Relaxed structures: Pnma IrSi(010) on P63/mmc Ru(10-10)

2 cells of IrSi(010) on 6 of Ru(10-10), with [100] along [1-210]; the film is strained by +2.5% and −2.4% in the plane and +0.5% along its normal. The learned potential PET-MAD placed the film on the substrate, for up to three pairs of terminations. DFT then relaxed up to 6 Å on each side of the interface, with the rest of the substrate held and the rest of the film rigid, and the same atoms of each slab alone.

The interface (32 Ir, 60 Ru and 32 Si atoms), relaxed in r2SCAN+rVV10:
124
Lattice="5.3983 0 0 0 12.8008 0 0 0 36" pbc="T T F"
Ru 0.001 3.196 6.523
Ru 2.7 3.196 6.523
Ru 0.001 7.463 6.523
Ru 2.7 7.463 6.523
Ru 0.001 11.73 6.523
Ru 2.7 11.73 6.523
Ru 1.352 1.063 7.184
Ru 4.051 1.063 7.184
Ru 1.352 5.33 7.184
Ru 4.051 5.33 7.184
Ru 1.352 9.597 7.184
Ru 4.051 9.597 7.184
Ru 1.349 3.199 8.708
Ru 4.048 3.199 8.708
Ru 1.349 7.466 8.708
Ru 4.048 7.466 8.708
Ru 1.349 11.732 8.708
Ru 4.048 11.732 8.708
Ru 0 1.065 9.478
Ru 2.699 1.065 9.478
Ru 0 5.331 9.478
Ru 2.699 5.331 9.478
Ru 0 9.598 9.478
Ru 2.699 9.598 9.478
Ru 2.698 3.2 11.062
Ru 5.397 3.2 11.062
Ru 2.698 7.466 11.062
Ru 5.397 7.466 11.062
Ru 2.698 11.733 11.062
Ru 5.397 11.733 11.062
Ru 1.347 1.078 11.816
Ru 4.054 1.075 11.805
Ru 1.347 5.331 11.84
Ru 4.047 5.335 11.84
Ru 1.355 9.591 11.805
Ru 4.046 9.588 11.816
Ru 1.353 3.209 13.438
Ru 4.053 3.211 13.424
Ru 1.354 7.454 13.424
Ru 4.051 7.456 13.438
Ru 1.349 11.73 13.387
Ru 4.049 11.736 13.387
Ru 2.721 1.072 14.108
Ru 5.384 1.069 14.135
Ru 0.022 9.593 14.108
Ru 2.685 9.596 14.135
Ru 2.693 5.342 14.24
Ru 5.392 5.323 14.24
Ru 2.73 3.18 15.721
Ru 0.031 7.485 15.72
Ru 0 11.74 15.659
Ru 2.699 11.725 15.66
Ru 5.362 3.148 15.773
Ru 2.663 7.517 15.773
Ru 1.407 1.068 16.343
Ru 4.106 9.597 16.343
Ru 3.99 0.974 16.413
Ru 1.291 9.691 16.414
Ru 1.335 5.205 16.476
Ru 4.034 5.46 16.477
Si 4.558 3.902 18.091
Si 1.859 6.762 18.091
Si 4.579 10.727 18.27
Si 1.88 12.736 18.268
Ir 0.063 1.776 18.445
Ir 2.741 2.329 18.388
Ir 0.042 8.334 18.388
Ir 2.762 8.887 18.445
Ir 2.862 5.069 19.5
Ir 0.162 5.594 19.5
Si 1.119 3.415 19.812
Si 3.818 7.248 19.812
Si 3.809 0.871 19.893
Si 1.11 9.792 19.894
Ir 2.897 11.439 19.944
Ir 0.198 12.025 19.943
Si 4.521 4.275 21.346
Si 1.822 6.387 21.346
Ir 0.124 1.905 21.406
Ir 2.824 2.484 21.382
Ir 0.125 8.179 21.383
Ir 2.823 8.757 21.406
Si 1.852 0.208 21.515
Si 4.552 10.455 21.515
Si 3.841 0.963 23.037
Si 1.108 3.365 23.036
Si 3.807 7.298 23.037
Si 1.142 9.7 23.037
Ir 2.839 5.039 23.082
Ir 0.14 5.623 23.081
Ir 2.841 11.445 23.051
Ir 0.142 12.018 23.051
Si 1.858 0.121 24.657
Ir 0.142 1.88 24.657
Ir 2.842 2.383 24.658
Si 4.556 4.141 24.658
Si 1.858 6.522 24.657
Ir 0.142 8.28 24.657
Ir 2.842 8.783 24.658
Si 4.556 10.542 24.658
Si 3.858 0.98 26.309
Si 1.159 3.282 26.308
Ir 2.851 5.037 26.261
Ir 0.15 5.627 26.262
Si 3.858 7.381 26.309
Si 1.159 9.683 26.308
Ir 2.851 11.437 26.261
Ir 0.15 12.027 26.262
Si 1.854 0.164 27.89
Si 4.555 4.102 27.892
Si 1.854 6.564 27.89
Si 4.555 10.502 27.892
Ir 0.155 1.896 28.068
Ir 2.854 2.366 28.067
Ir 0.155 8.297 28.068
Ir 2.854 8.766 28.067
Ir 2.912 5.039 29.277
Ir 0.212 5.624 29.282
Ir 2.912 11.44 29.277
Ir 0.212 12.024 29.282
Si 3.836 0.764 29.478
Si 1.139 3.499 29.483
Si 3.836 7.165 29.478
Si 1.139 9.899 29.483

The strained slab of Pnma IrSi(010) alone (32 Ir and 32 Si atoms), relaxed in r2SCAN+rVV10:
64
Lattice="5.3983 0 0 0 12.8008 0 0 0 25.6" pbc="T T F"
Si 1.848 0.285 7.208
Si 4.547 3.978 7.207
Si 1.848 6.686 7.207
Si 4.547 10.378 7.207
Ir 0.065 1.85 7.395
Ir 2.764 2.413 7.394
Ir 0.065 8.251 7.395
Ir 2.764 8.813 7.394
Ir 2.823 5.085 8.61
Ir 0.124 5.578 8.61
Ir 2.823 11.485 8.61
Ir 0.124 11.979 8.61
Si 3.82 0.897 8.8
Si 1.121 3.366 8.801
Si 3.82 7.297 8.8
Si 1.121 9.767 8.801
Si 1.844 0.087 10.381
Ir 0.142 1.823 10.404
Ir 2.841 2.439 10.404
Si 4.543 4.175 10.38
Si 1.844 6.487 10.381
Ir 0.142 8.224 10.404
Ir 2.841 8.839 10.404
Si 4.543 10.575 10.38
Si 3.822 0.924 11.998
Si 1.123 3.337 11.999
Ir 2.838 5.045 12.042
Ir 0.139 5.616 12.042
Si 3.822 7.324 11.998
Si 1.123 9.738 11.999
Ir 2.838 11.445 12.042
Ir 0.139 12.016 12.042
Si 1.859 0.12 13.624
Ir 0.144 1.878 13.623
Ir 2.843 2.382 13.625
Si 4.558 4.14 13.625
Si 1.859 6.52 13.624
Ir 0.144 8.279 13.623
Ir 2.843 8.782 13.625
Si 4.558 10.54 13.625
Ir 2.853 5.035 15.228
Ir 0.152 5.625 15.229
Ir 2.853 11.436 15.228
Ir 0.152 12.026 15.229
Si 3.86 0.979 15.275
Si 1.16 3.281 15.274
Si 3.86 7.38 15.275
Si 1.16 9.681 15.274
Si 1.856 0.163 16.856
Si 4.556 4.1 16.859
Si 1.856 6.563 16.856
Si 4.556 10.501 16.859
Ir 0.156 1.895 17.034
Ir 2.855 2.364 17.033
Ir 0.156 8.295 17.034
Ir 2.855 8.765 17.033
Ir 2.913 5.038 18.244
Ir 0.213 5.623 18.249
Ir 2.913 11.438 18.244
Ir 0.213 12.023 18.249
Si 3.838 0.763 18.445
Si 1.141 3.498 18.45
Si 3.838 7.164 18.445
Si 1.141 9.898 18.45
